Relaxed structures: Pbcn W2C(101) on P63/mmc Li3P(0001)

2 cells of W2C(101) on 6 of Li3P(0001), with [10-1] along [1-100]; the film is strained by +4.4% and +4.3% in the plane and −3.0% along its normal. The learned potential PET-MAD placed the film on the substrate, for up to three pairs of terminations. DFT then relaxed up to 6 Å on each side of the interface, with the rest of the substrate held and the rest of the film rigid, and the same atoms of each slab alone.

The interface (28 C, 108 Li, 36 P and 56 W atoms), relaxed in r2SCAN+rVV10:
228
Lattice="0 7.3111 0 -12.6631 0 0 0 0 46.08" pbc="T T F"
Li -10.551 1.22 6.626
Li -6.33 1.22 6.626
Li -2.109 1.22 6.626
Li -12.662 4.876 6.626
Li -8.441 4.876 6.626
Li -4.22 4.876 6.626
P -8.443 2.437 7.76
P -4.222 2.437 7.76
P -0.001 2.437 7.76
P -10.553 6.093 7.76
P -6.332 6.093 7.76
P -2.111 6.093 7.76
Li -8.442 0 7.873
Li -4.221 0 7.873
Li 0 0 7.873
Li -10.553 3.655 7.873
Li -6.332 3.655 7.873
Li -2.111 3.655 7.873
Li -10.554 1.218 9.049
Li -6.333 1.218 9.049
Li -2.112 1.218 9.049
Li -8.444 4.874 9.049
Li -4.223 4.874 9.049
Li -0.002 4.874 9.049
Li -8.444 2.437 10.285
Li -4.223 2.437 10.285
Li -0.002 2.437 10.285
Li -10.555 6.093 10.285
Li -6.334 6.093 10.285
Li -2.113 6.093 10.285
Li -8.442 0 11.523
Li -4.221 0 11.523
Li 0 0 11.523
P -10.553 1.219 11.523
P -6.332 1.219 11.523
P -2.11 1.219 11.523
Li -10.553 3.656 11.523
Li -6.332 3.656 11.523
Li -2.11 3.656 11.523
P -8.442 4.874 11.523
P -4.221 4.874 11.523
P 0 4.874 11.523
Li -8.442 2.437 12.774
Li -4.221 2.437 12.774
Li 0 2.437 12.774
Li -10.553 6.093 12.774
Li -6.332 6.093 12.774
Li -2.11 6.093 12.774
Li -10.553 1.219 14.039
Li -6.332 1.219 14.039
Li -2.11 1.219 14.039
Li -8.442 4.874 14.039
Li -4.221 4.874 14.039
Li 0 4.874 14.039
Li -8.442 0 15.29
Li -4.221 0 15.29
Li 0 0 15.29
P -8.442 2.437 15.29
P -4.221 2.437 15.29
P 0 2.437 15.29
Li -10.553 3.656 15.29
Li -6.332 3.656 15.29
Li -2.11 3.656 15.29
P -10.553 6.093 15.29
P -6.332 6.093 15.29
P -2.11 6.093 15.29
Li -10.553 1.219 16.541
Li -6.332 1.219 16.541
Li -2.11 1.219 16.541
Li -8.442 4.874 16.541
Li -4.221 4.874 16.541
Li 0 4.874 16.541
Li -8.442 2.437 17.806
Li -4.221 2.437 17.806
Li 0 2.437 17.806
Li -10.553 6.093 17.806
Li -6.332 6.093 17.806
Li -2.11 6.093 17.806
Li -8.442 0 19.057
Li -4.221 0 19.057
Li 0 0 19.057
P -10.553 1.219 19.057
P -6.332 1.219 19.057
P -2.11 1.219 19.057
Li -10.553 3.656 19.057
Li -6.332 3.656 19.057
Li -2.11 3.656 19.057
P -8.442 4.874 19.057
P -4.221 4.874 19.057
P 0 4.874 19.057
Li -8.442 2.437 20.308
Li -4.221 2.437 20.308
Li 0 2.437 20.308
Li -10.553 6.093 20.308
Li -6.332 6.093 20.308
Li -2.11 6.093 20.308
Li -10.553 1.219 21.573
Li -6.332 1.219 21.573
Li -2.11 1.219 21.573
Li -8.442 4.874 21.573
Li -4.221 4.874 21.573
Li 0 4.874 21.573
Li -10.541 3.677 22.502
P -12.616 2.466 22.713
Li -4.262 7.289 22.713
Li -8.45 0.018 22.77
Li -0.016 0.047 22.849
P -4.238 2.416 22.809
Li -2.115 3.642 22.785
P -10.548 6.107 22.843
P -6.354 6.093 22.801
P -2.119 6.097 22.802
P -8.49 2.453 22.931
Li -6.334 3.646 22.93
Li -12.621 4.987 23.918
Li -8.435 4.939 24.023
Li -4.122 4.927 24.047
Li -2.358 1.049 24.054
Li -6.333 1.136 24.129
Li -10.524 1.231 24.125
Li -0.551 2.675 24.971
Li -10.507 3.706 25.178
Li -4.288 2.577 25.325
Li -6.277 5.804 25.326
Li -1.937 6.061 25.434
Li -10.698 6.215 25.518
Li -8.254 2.567 25.667
Li -8.374 7.283 26.09
P -12.463 4.683 26.258
P -2.094 1.226 26.453
P -4.282 4.829 26.493
P -8.428 4.915 26.462
Li -4.324 0.05 26.584
P -6.414 1.172 26.713
Li -1.968 3.829 26.818
P -10.212 1.272 26.909
Li -12.476 2.404 27.103
Li -6.41 3.596 27.057
Li -10.104 3.546 27.511
Li -0.139 6.683 27.579
Li -3.808 2.835 27.737
Li -6.706 6.268 27.781
Li -9.832 6.295 27.95
Li -2.997 6.2 28.067
W -8.191 1.539 28.73
W -1.761 1.501 28.9
W -5.329 1.239 29.146
C -0.228 2.85 29.053
C -6.669 2.974 29.057
W -11.386 1.244 29.194
C -11.45 6.506 29.213
C -5.111 6.524 29.155
W -8.293 4.261 29.435
W -5.205 4.482 29.448
W -11.586 4.48 29.515
W -1.803 4.239 29.671
W -6.854 6.61 30.49
W -0.53 6.629 30.456
W -3.61 6.68 30.628
C -8.324 0.874 30.714
W -9.88 6.664 30.657
C -2.033 0.872 30.826
C -9.926 4.503 30.788
C -3.609 4.513 30.785
W -3.612 2.352 30.996
W -9.875 2.354 31.064
W -6.761 2.37 31.13
W -0.399 2.315 31.192
W -8.297 4.679 32.179
W -1.975 4.702 32.203
W -11.457 4.678 32.292
W -5.168 4.663 32.255
C -11.416 2.53 32.537
C -5.114 2.511 32.515
C -6.75 6.184 32.487
C -0.401 6.183 32.477
W -1.952 0.343 32.833
W -11.471 0.359 32.778
W -8.276 0.382 32.807
W -5.146 0.359 32.787
W -6.711 2.691 33.917
W -0.379 2.691 33.917
W -9.874 2.659 33.952
W -3.542 2.659 33.952
C -9.926 0.505 34.214
C -3.594 0.505 34.214
C -8.309 4.16 34.211
C -1.978 4.16 34.211
W -6.71 5.63 34.512
W -0.378 5.63 34.512
W -9.875 5.663 34.476
W -3.544 5.663 34.476
W -8.316 0.669 35.61
W -1.985 0.669 35.61
W -11.47 0.662 35.663
W -5.139 0.662 35.663
C -6.731 2.113 35.944
C -0.399 2.113 35.944
C -11.428 5.782 35.864
C -5.096 5.782 35.864
W -11.482 3.626 36.16
W -8.332 3.57 36.201
W -5.151 3.626 36.16
W -2.001 3.57 36.201
W -6.677 5.979 37.276
W -0.345 5.979 37.276
W -9.965 5.931 37.414
W -3.634 5.931 37.414
C -8.342 0.106 37.577
C -2.01 0.106 37.577
C -9.912 3.771 37.649
C -3.581 3.771 37.649
W -9.893 1.651 37.871
W -3.561 1.651 37.871
W -6.833 1.69 37.991
W -0.501 1.69 37.991
W -8.098 4.099 38.779
W -1.767 4.099 38.779
W -11.628 3.818 38.883
W -5.297 3.818 38.883
W -11.542 6.979 39.216
W -5.21 6.979 39.216
C -11.459 1.757 39.253
C -5.128 1.757 39.253
W -8.202 6.704 39.404
W -1.87 6.704 39.404
C -6.568 5.383 39.549
C -0.236 5.383 39.549

The strained slab of Pbcn W2C(101) alone (28 C and 56 W atoms), relaxed in r2SCAN+rVV10:
84
Lattice="0 7.3111 0 -12.6631 0 0 0 0 24" pbc="T T F"
C -6.579 2.936 6.635
C -0.246 2.936 6.635
W -8.221 1.629 6.813
W -1.888 1.629 6.813
C -11.469 6.549 6.934
C -5.137 6.549 6.934
W -11.546 1.321 6.998
W -5.216 1.321 6.998
W -11.641 4.511 7.297
W -5.31 4.511 7.297
W -8.118 4.248 7.423
W -1.785 4.248 7.423
W -6.88 6.626 8.204
W -0.548 6.626 8.204
W -9.915 6.641 8.325
W -3.583 6.641 8.325
C -9.938 4.511 8.544
C -3.607 4.511 8.543
C -8.355 0.896 8.632
C -2.024 0.895 8.632
W -9.981 2.363 8.802
W -3.65 2.363 8.801
W -6.708 2.353 8.912
W -0.377 2.353 8.912
W -11.491 4.675 10.035
W -8.325 4.708 9.984
W -5.159 4.675 10.035
W -1.994 4.708 9.984
C -6.755 6.18 10.233
C -0.423 6.18 10.233
C -11.444 2.525 10.334
C -5.112 2.525 10.334
W -8.304 0.337 10.604
W -1.972 0.337 10.604
W -11.496 0.355 10.567
W -5.165 0.356 10.567
W -9.894 2.659 11.736
W -6.731 2.691 11.7
W -3.562 2.659 11.736
W -0.399 2.691 11.7
C -9.946 0.506 11.998
C -3.614 0.506 11.998
C -8.329 4.161 11.995
C -1.998 4.161 11.995
W -6.73 5.63 12.296
W -0.398 5.63 12.296
W -9.895 5.663 12.26
W -3.564 5.663 12.26
W -11.491 0.662 13.447
W -8.337 0.669 13.394
W -5.159 0.662 13.447
W -2.005 0.669 13.394
C -11.448 5.782 13.648
C -5.116 5.782 13.648
C -6.751 2.113 13.728
C -0.419 2.113 13.728
W -11.502 3.627 13.943
W -5.171 3.627 13.943
W -8.352 3.571 13.985
W -2.021 3.571 13.985
W -6.697 5.979 15.06
W -0.365 5.979 15.06
W -9.985 5.932 15.197
W -3.654 5.932 15.197
C -8.362 0.106 15.36
C -2.031 0.106 15.36
C -9.932 3.771 15.433
C -3.601 3.771 15.433
W -9.913 1.652 15.655
W -3.581 1.652 15.655
W -6.853 1.69 15.775
W -0.521 1.69 15.775
W -8.118 4.099 16.562
W -1.787 4.099 16.562
W -11.648 3.819 16.667
W -5.317 3.819 16.667
C -11.479 1.758 17.037
C -5.148 1.758 17.037
W -11.562 6.98 17
W -5.23 6.98 17
W -8.222 6.705 17.188
W -1.89 6.705 17.188
C -6.588 5.384 17.332
C -0.256 5.384 17.332

The interface (28 C, 108 Li, 36 P and 56 W atoms), relaxed in r2SCAN+rVV10:
228
Lattice="0 7.3111 0 -12.6631 0 0 0 0 48" pbc="T T F"
Li -10.551 1.22 7.344
Li -6.33 1.22 7.344
Li -2.109 1.22 7.344
Li -12.662 4.876 7.344
Li -8.441 4.876 7.344
Li -4.22 4.876 7.344
P -8.443 2.437 8.478
P -4.222 2.437 8.478
P -0.001 2.437 8.478
P -10.553 6.093 8.478
P -6.332 6.093 8.478
P -2.111 6.093 8.478
Li -8.442 0 8.591
Li -4.221 0 8.591
Li 0 0 8.591
Li -10.553 3.655 8.591
Li -6.332 3.655 8.591
Li -2.111 3.655 8.591
Li -10.554 1.218 9.767
Li -6.333 1.218 9.767
Li -2.112 1.218 9.767
Li -8.444 4.874 9.767
Li -4.223 4.874 9.767
Li -0.002 4.874 9.767
Li -8.444 2.437 11.003
Li -4.223 2.437 11.003
Li -0.002 2.437 11.003
Li -10.555 6.093 11.003
Li -6.334 6.093 11.003
Li -2.113 6.093 11.003
Li -8.442 0 12.241
Li -4.221 0 12.241
Li 0 0 12.241
P -10.553 1.219 12.241
P -6.332 1.219 12.241
P -2.11 1.219 12.241
Li -10.553 3.656 12.241
Li -6.332 3.656 12.241
Li -2.11 3.656 12.241
P -8.442 4.874 12.241
P -4.221 4.874 12.241
P 0 4.874 12.241
Li -8.442 2.437 13.492
Li -4.221 2.437 13.492
Li 0 2.437 13.492
Li -10.553 6.093 13.492
Li -6.332 6.093 13.492
Li -2.11 6.093 13.492
Li -10.553 1.219 14.757
Li -6.332 1.219 14.757
Li -2.11 1.219 14.757
Li -8.442 4.874 14.757
Li -4.221 4.874 14.757
Li 0 4.874 14.757
Li -8.442 0 16.008
Li -4.221 0 16.008
Li 0 0 16.008
P -8.442 2.437 16.008
P -4.221 2.437 16.008
P 0 2.437 16.008
Li -10.553 3.656 16.008
Li -6.332 3.656 16.008
Li -2.11 3.656 16.008
P -10.553 6.093 16.008
P -6.332 6.093 16.008
P -2.11 6.093 16.008
Li -10.553 1.219 17.259
Li -6.332 1.219 17.259
Li -2.11 1.219 17.259
Li -8.442 4.874 17.259
Li -4.221 4.874 17.259
Li 0 4.874 17.259
Li -8.442 2.437 18.524
Li -4.221 2.437 18.524
Li 0 2.437 18.524
Li -10.553 6.093 18.524
Li -6.332 6.093 18.524
Li -2.11 6.093 18.524
Li -8.442 0 19.775
Li -4.221 0 19.775
Li 0 0 19.775
P -10.553 1.219 19.775
P -6.332 1.219 19.775
P -2.11 1.219 19.775
Li -10.553 3.656 19.775
Li -6.332 3.656 19.775
Li -2.11 3.656 19.775
P -8.442 4.874 19.775
P -4.221 4.874 19.775
P 0 4.874 19.775
Li -8.442 2.437 21.026
Li -4.221 2.437 21.026
Li 0 2.437 21.026
Li -10.553 6.093 21.026
Li -6.332 6.093 21.026
Li -2.11 6.093 21.026
Li -10.553 1.219 22.291
Li -6.332 1.219 22.291
Li -2.11 1.219 22.291
Li -8.442 4.874 22.291
Li -4.221 4.874 22.291
Li 0 4.874 22.291
P -2.128 6.112 23.439
Li -4.22 0.043 23.55
P -12.662 2.423 23.538
P -10.548 6.093 23.515
Li -0.002 7.301 23.483
Li -8.462 0.025 23.551
P -8.432 2.442 23.594
P -4.23 2.465 23.574
Li -10.549 3.633 23.566
Li -6.344 3.679 23.614
Li -2.094 3.664 23.57
P -6.339 6.122 23.593
Li -12.582 4.892 24.656
Li -4.229 5.004 24.682
Li -2.033 1.177 24.81
Li -8.515 4.998 24.752
Li -10.68 1.107 24.877
Li -6.342 1.22 24.852
Li -2.034 6.017 25.826
Li -8.721 2.676 26.048
Li -3.86 2.721 25.984
Li -0.099 2.581 26.112
Li -6.367 5.731 26.152
Li -10.618 6.011 26.183
P -0.058 4.993 26.997
P -4.149 5.009 27.135
Li -8.358 0.046 27.164
P -8.522 4.895 27.258
Li -4.353 0.204 27.42
P -2.1 1.362 27.36
Li -12.611 0.113 27.498
P -10.511 1.059 27.455
Li -1.996 3.85 27.7
Li -10.848 3.663 27.876
Li -1.978 6.336 28.098
P -6.572 1.201 28.291
Li -6.339 3.676 28.263
Li -8.756 2.597 28.465
Li -3.936 2.696 28.505
Li -0.289 2.531 28.882
Li -6.839 6.077 28.92
W -9.81 6.046 29.175
Li -0.041 5.456 29.291
W -4.073 5.616 29.486
W -11.02 0.885 30.109
W -5.031 0.759 30.234
C -2.035 5.928 30.198
W -1.973 0.785 30.268
C -9.617 2.386 30.327
W -8.084 0.842 30.442
C -3.495 2.249 30.399
C -8.205 6.018 30.459
W -4.889 3.751 30.924
W -11.083 3.879 30.877
W -8.306 3.946 30.924
W -2.061 3.867 30.855
W -6.495 6.167 31.751
W -0.457 6.235 31.845
W -9.883 6.183 31.854
W -3.371 6.252 31.939
C -0.285 4.021 32.032
C -11.441 0.377 32.093
C -5.007 0.403 32.233
C -6.633 4.032 32.191
W -0.35 1.856 32.254
W -6.638 1.858 32.408
W -9.784 1.833 32.458
W -3.406 1.759 32.493
W -11.435 4.23 33.518
W -8.225 4.137 33.628
W -5.075 4.207 33.581
W -1.819 4.154 33.587
C -8.164 1.989 33.884
C -1.769 1.992 33.853
C -3.445 5.617 33.897
C -9.807 5.653 33.859
W -11.364 7.128 34.133
W -1.851 7.136 34.117
W -5.068 7.062 34.175
W -8.228 7.164 34.154
W -6.589 2.137 35.306
W -0.257 2.137 35.306
W -9.757 2.169 35.27
W -3.426 2.169 35.27
C -11.356 3.638 35.564
C -5.024 3.638 35.564
C -6.641 7.294 35.567
C -0.309 7.294 35.567
W -6.59 5.14 35.83
W -0.259 5.14 35.83
W -9.756 5.107 35.866
W -3.425 5.107 35.866
W -11.348 0.135 36.931
W -5.017 0.135 36.931
W -8.147 0.101 37.038
W -1.815 0.101 37.038
C -9.75 1.578 37.266
C -3.419 1.578 37.266
C -8.166 5.246 37.272
C -1.834 5.246 37.272
W -11.39 3.036 37.542
W -5.059 3.036 37.542
W -8.184 3.107 37.505
W -1.852 3.107 37.505
W -9.856 5.522 38.685
W -6.588 5.467 38.749
W -3.525 5.522 38.685
W -0.257 5.467 38.749
C -6.578 3.254 38.984
C -0.246 3.254 38.984
W -6.573 1.06 39.147
W -0.242 1.06 39.147
C -11.389 6.924 39.058
C -5.057 6.924 39.058
W -9.884 1.161 39.267
W -3.552 1.161 39.267
W -11.054 3.535 40.08
W -4.723 3.535 40.08
W -8.217 3.202 40.218
W -1.886 3.202 40.218
W -8.304 6.378 40.491
W -1.973 6.378 40.491
C -8.138 1.156 40.563
C -1.806 1.156 40.563
C -9.55 4.756 40.759
C -3.218 4.756 40.759

The strained slab of Pbcn W2C(101) alone (28 C and 56 W atoms), relaxed in r2SCAN+rVV10:
84
Lattice="0 7.3111 0 -12.6631 0 0 0 0 25.6" pbc="T T F"
W -10.202 5.921 7.133
W -3.87 5.921 7.133
C -9.746 2.367 7.835
C -3.414 2.367 7.835
W -11.218 0.896 7.946
W -4.886 0.896 7.946
C -8.301 5.996 7.928
C -1.97 5.996 7.928
W -8.311 0.863 8.149
W -1.979 0.863 8.149
W -11.151 3.824 8.52
W -4.819 3.824 8.52
W -8.43 3.901 8.513
W -2.098 3.902 8.513
W -6.723 6.197 9.39
W -0.391 6.197 9.39
W -9.86 6.203 9.566
W -3.529 6.203 9.566
C -6.648 4.062 9.716
C -0.317 4.062 9.716
C -11.44 0.41 9.856
C -5.109 0.41 9.856
W -6.719 1.911 9.964
W -0.388 1.912 9.964
W -9.797 1.832 10.14
W -3.466 1.833 10.14
W -11.435 4.226 11.185
W -8.201 4.172 11.237
W -5.104 4.226 11.185
W -1.87 4.172 11.237
C -8.168 2.022 11.519
C -1.836 2.022 11.519
C -9.82 5.646 11.559
C -3.489 5.646 11.559
W -11.416 7.112 11.825
W -5.084 7.113 11.825
W -8.223 7.171 11.777
W -1.892 7.171 11.776
W -9.793 2.189 12.922
W -3.461 2.189 12.922
W -6.624 2.157 12.958
W -0.292 2.157 12.958
C -6.676 0.003 13.219
C -0.344 0.003 13.219
C -11.391 3.658 13.216
C -5.059 3.658 13.216
W -9.792 5.128 13.518
W -3.46 5.128 13.518
W -6.626 5.161 13.482
W -0.294 5.161 13.482
W -11.384 0.155 14.583
W -5.052 0.155 14.583
W -8.182 0.121 14.69
W -1.851 0.121 14.69
C -9.785 1.598 14.918
C -3.454 1.598 14.918
C -8.201 5.266 14.924
C -1.869 5.266 14.924
W -11.426 3.056 15.194
W -8.219 3.127 15.157
W -5.094 3.056 15.194
W -1.888 3.127 15.157
W -9.892 5.542 16.337
W -3.56 5.542 16.337
W -6.623 5.487 16.401
W -0.292 5.487 16.401
C -6.613 3.275 16.636
C -0.281 3.275 16.636
C -11.424 6.945 16.71
C -5.092 6.945 16.71
W -6.608 1.081 16.798
W -0.277 1.081 16.798
W -9.919 1.181 16.919
W -3.588 1.181 16.919
W -11.089 3.555 17.732
W -4.758 3.555 17.732
W -8.252 3.222 17.869
W -1.921 3.222 17.869
W -8.339 6.398 18.143
W -2.008 6.398 18.143
C -8.173 1.177 18.214
C -1.841 1.177 18.214
C -9.585 4.776 18.411
C -3.254 4.776 18.411

The interface (28 C, 108 Li, 36 P and 56 W atoms), relaxed in r2SCAN+rVV10:
228
Lattice="0 7.3111 0 -12.6631 0 0 0 0 48" pbc="T T F"
Li -10.551 1.22 7.306
Li -6.33 1.22 7.306
Li -2.109 1.22 7.306
Li -12.662 4.876 7.306
Li -8.441 4.876 7.306
Li -4.22 4.876 7.306
P -8.443 2.437 8.441
P -4.222 2.437 8.441
P -0.001 2.437 8.441
P -10.553 6.093 8.441
P -6.332 6.093 8.441
P -2.111 6.093 8.441
Li -8.442 0 8.554
Li -4.221 0 8.554
Li 0 0 8.554
Li -10.553 3.655 8.554
Li -6.332 3.655 8.554
Li -2.111 3.655 8.554
Li -10.554 1.218 9.73
Li -6.333 1.218 9.73
Li -2.112 1.218 9.73
Li -8.444 4.874 9.73
Li -4.223 4.874 9.73
Li -0.002 4.874 9.73
Li -8.444 2.437 10.966
Li -4.223 2.437 10.966
Li -0.002 2.437 10.966
Li -10.555 6.093 10.966
Li -6.334 6.093 10.966
Li -2.113 6.093 10.966
Li -8.442 0 12.204
Li -4.221 0 12.204
Li 0 0 12.204
P -10.553 1.219 12.204
P -6.332 1.219 12.204
P -2.11 1.219 12.204
Li -10.553 3.656 12.204
Li -6.332 3.656 12.204
Li -2.11 3.656 12.204
P -8.442 4.874 12.204
P -4.221 4.874 12.204
P 0 4.874 12.204
Li -8.442 2.437 13.455
Li -4.221 2.437 13.455
Li 0 2.437 13.455
Li -10.553 6.093 13.455
Li -6.332 6.093 13.455
Li -2.11 6.093 13.455
Li -10.553 1.219 14.719
Li -6.332 1.219 14.719
Li -2.11 1.219 14.719
Li -8.442 4.874 14.719
Li -4.221 4.874 14.719
Li 0 4.874 14.719
Li -8.442 0 15.97
Li -4.221 0 15.97
Li 0 0 15.97
P -8.442 2.437 15.97
P -4.221 2.437 15.97
P 0 2.437 15.97
Li -10.553 3.656 15.97
Li -6.332 3.656 15.97
Li -2.11 3.656 15.97
P -10.553 6.093 15.97
P -6.332 6.093 15.97
P -2.11 6.093 15.97
Li -10.553 1.219 17.222
Li -6.332 1.219 17.222
Li -2.11 1.219 17.222
Li -8.442 4.874 17.222
Li -4.221 4.874 17.222
Li 0 4.874 17.222
Li -8.442 2.437 18.486
Li -4.221 2.437 18.486
Li 0 2.437 18.486
Li -10.553 6.093 18.486
Li -6.332 6.093 18.486
Li -2.11 6.093 18.486
Li -8.442 0 19.737
Li -4.221 0 19.737
Li 0 0 19.737
P -10.553 1.219 19.737
P -6.332 1.219 19.737
P -2.11 1.219 19.737
Li -10.553 3.656 19.737
Li -6.332 3.656 19.737
Li -2.11 3.656 19.737
P -8.442 4.874 19.737
P -4.221 4.874 19.737
P 0 4.874 19.737
Li -8.442 2.437 20.989
Li -4.221 2.437 20.989
Li 0 2.437 20.989
Li -10.553 6.093 20.989
Li -6.332 6.093 20.989
Li -2.11 6.093 20.989
Li -10.553 1.219 22.253
Li -6.332 1.219 22.253
Li -2.11 1.219 22.253
Li -8.442 4.874 22.253
Li -4.221 4.874 22.253
Li 0 4.874 22.253
Li -10.537 3.655 23.359
P -8.432 2.44 23.459
P -0.01 2.477 23.471
Li -2.112 3.673 23.485
P -6.314 6.102 23.458
P -2.091 6.097 23.464
Li -4.215 7.305 23.457
Li -12.656 0.029 23.571
P -4.225 2.434 23.582
Li -6.338 3.667 23.59
P -10.571 6.077 23.559
Li -8.44 7.307 23.576
Li -10.497 1.379 24.642
Li -2.205 1.343 24.726
Li -12.525 4.792 24.723
Li -8.553 4.827 24.745
Li -6.307 1.182 24.769
Li -4.155 4.844 24.822
Li -1.818 6.274 25.804
Li -6.49 5.971 25.877
Li -0.062 2.189 25.966
Li -8.298 2.388 26.053
Li -10.62 6.446 26.172
Li -4.285 2.524 26.315
Li -10.486 3.931 26.829
Li -4.253 7.24 26.757
P -10.571 1.516 26.975
P -2.034 1.102 27.166
P -8.216 4.8 27.167
P -6.433 1.009 27.313
P -4.233 4.841 27.339
Li -8.684 7.174 27.511
Li -12.469 0.201 27.676
P -12.286 5.195 27.923
Li -2.301 6.161 27.931
Li -6.263 3.401 28.023
Li -2.387 3.338 28.085
Li -6.183 6.112 28.133
Li -8.998 2.902 28.36
Li -12.125 2.863 28.483
Li -4.343 0.938 29.212
Li -10.507 0.822 29.309
C -8.986 6.695 29.59
W -7.514 0.91 29.729
C -2.699 6.585 29.748
W -1.407 0.996 29.816
C -7.497 2.957 29.789
C -1.164 3.042 29.776
W -10.497 5.304 29.949
W -7.648 5.026 30
W -1.165 5.074 30.041
W -4.157 5.206 29.952
W -2.944 3.037 31.042
W -9.276 2.989 31.061
W -5.973 2.928 31.228
C -5.975 5.11 31.225
C -10.733 1.445 31.322
C -4.438 1.461 31.289
W -12.315 2.889 31.261
C -12.222 5.095 31.282
W -12.268 7.286 31.595
W -5.934 7.251 31.57
W -9.263 7.286 31.662
W -2.967 7.308 31.702
W -10.736 4.924 32.711
W -4.465 4.914 32.729
W -7.529 4.909 32.822
W -1.2 4.916 32.835
C -9.126 3.423 33.029
C -2.814 3.442 33.032
C -7.525 7.056 33.017
C -1.199 7.063 33.015
W -7.519 1.887 33.264
W -1.215 1.894 33.277
W -10.659 1.947 33.401
W -4.363 1.972 33.374
W -2.766 6.831 34.437
W -9.13 6.867 34.419
W -5.977 6.947 34.485
W -12.303 6.96 34.484
C -12.348 1.781 34.748
C -6.017 1.781 34.748
C -10.732 5.437 34.744
C -4.401 5.437 34.744
W -12.298 3.935 35.01
W -5.967 3.935 35.01
W -9.133 3.968 35.046
W -2.801 3.968 35.046
W -10.755 1.633 36.144
W -4.423 1.633 36.144
W -7.553 1.639 36.193
W -1.222 1.639 36.193
C -9.152 0.15 36.394
C -2.821 0.15 36.394
C -7.511 3.822 36.429
C -1.179 3.822 36.429
W -7.543 5.983 36.728
W -1.211 5.983 36.728
W -10.748 6.022 36.766
W -4.416 6.022 36.766
W -9.123 3.667 37.803
W -2.792 3.667 37.803
W -12.392 3.708 37.991
W -6.06 3.708 37.991
C -10.787 2.235 38.102
C -4.455 2.235 38.102
C -12.296 5.864 38.255
C -5.965 5.864 38.255
W -9.176 0.73 38.369
W -2.845 0.73 38.369
W -12.383 0.683 38.511
W -6.052 0.683 38.511
W -7.74 5.724 39.443
W -1.408 5.724 39.443
W -10.486 5.624 39.457
W -4.155 5.624 39.457
W -7.622 2.664 39.834
W -1.29 2.664 39.834
C -7.582 0.495 39.989
C -1.251 0.495 39.989
W -10.574 2.693 40.014
W -4.242 2.693 40.014
C -9.081 4.152 40.034
C -2.75 4.152 40.034
W -9.466 0.401 40.783
W -3.135 0.401 40.783

The strained slab of Pbcn W2C(101) alone (28 C and 56 W atoms), relaxed in r2SCAN+rVV10:
84
Lattice="0 7.3111 0 -12.6631 0 0 0 0 25.6" pbc="T T F"
C -8.883 6.632 7.159
C -2.551 6.632 7.159
C -7.47 3.018 7.397
C -1.139 3.018 7.397
W -7.613 0.922 7.5
W -1.281 0.923 7.501
W -7.579 5.073 7.756
W -1.247 5.073 7.756
W -10.408 5.39 7.836
W -4.077 5.39 7.835
W -9.216 3.041 8.687
W -2.885 3.041 8.687
W -12.24 2.979 8.797
W -5.909 2.979 8.797
C -10.722 1.516 8.899
C -4.39 1.516 8.899
C -12.247 5.161 8.925
C -5.915 5.161 8.925
W -12.226 0.015 9.19
W -5.895 0.015 9.19
W -9.232 0.071 9.206
W -2.901 0.071 9.206
W -10.733 4.906 10.382
W -4.401 4.906 10.382
W -7.458 4.972 10.45
W -1.126 4.972 10.45
C -9.094 3.47 10.667
C -2.762 3.47 10.667
C -7.496 7.125 10.658
C -1.165 7.125 10.658
W -7.516 1.948 10.926
W -1.185 1.948 10.926
W -10.654 1.998 11.016
W -4.322 1.997 11.016
W -9.109 6.957 12.047
W -2.777 6.957 12.047
W -12.268 6.999 12.136
W -5.936 6.999 12.136
C -12.318 1.834 12.383
C -5.986 1.834 12.383
C -10.701 5.49 12.379
C -4.37 5.49 12.379
W -12.267 3.987 12.645
W -5.936 3.987 12.645
W -9.102 4.02 12.681
W -2.77 4.02 12.681
W -10.724 1.686 13.779
W -7.522 1.692 13.828
W -4.392 1.686 13.779
W -1.191 1.692 13.828
C -9.121 0.203 14.029
C -2.79 0.203 14.029
C -7.48 3.875 14.064
C -1.149 3.875 14.064
W -7.512 6.035 14.363
W -1.18 6.035 14.363
W -10.717 6.074 14.401
W -4.385 6.074 14.401
W -9.093 3.72 15.438
W -2.761 3.72 15.438
W -12.361 3.761 15.626
W -6.029 3.761 15.626
C -10.756 2.288 15.738
C -4.425 2.288 15.738
C -12.266 5.917 15.89
C -5.934 5.917 15.89
W -9.146 0.783 16.004
W -2.814 0.783 16.004
W -12.352 0.736 16.146
W -6.021 0.736 16.146
W -10.455 5.677 17.092
W -4.124 5.677 17.092
W -7.709 5.777 17.078
W -1.378 5.777 17.078
W -7.591 2.716 17.469
W -1.26 2.716 17.469
C -7.551 0.547 17.624
C -1.22 0.547 17.624
W -10.543 2.746 17.649
W -4.212 2.746 17.649
C -9.05 4.205 17.669
C -2.719 4.205 17.669
W -9.435 0.454 18.418
W -3.104 0.454 18.418
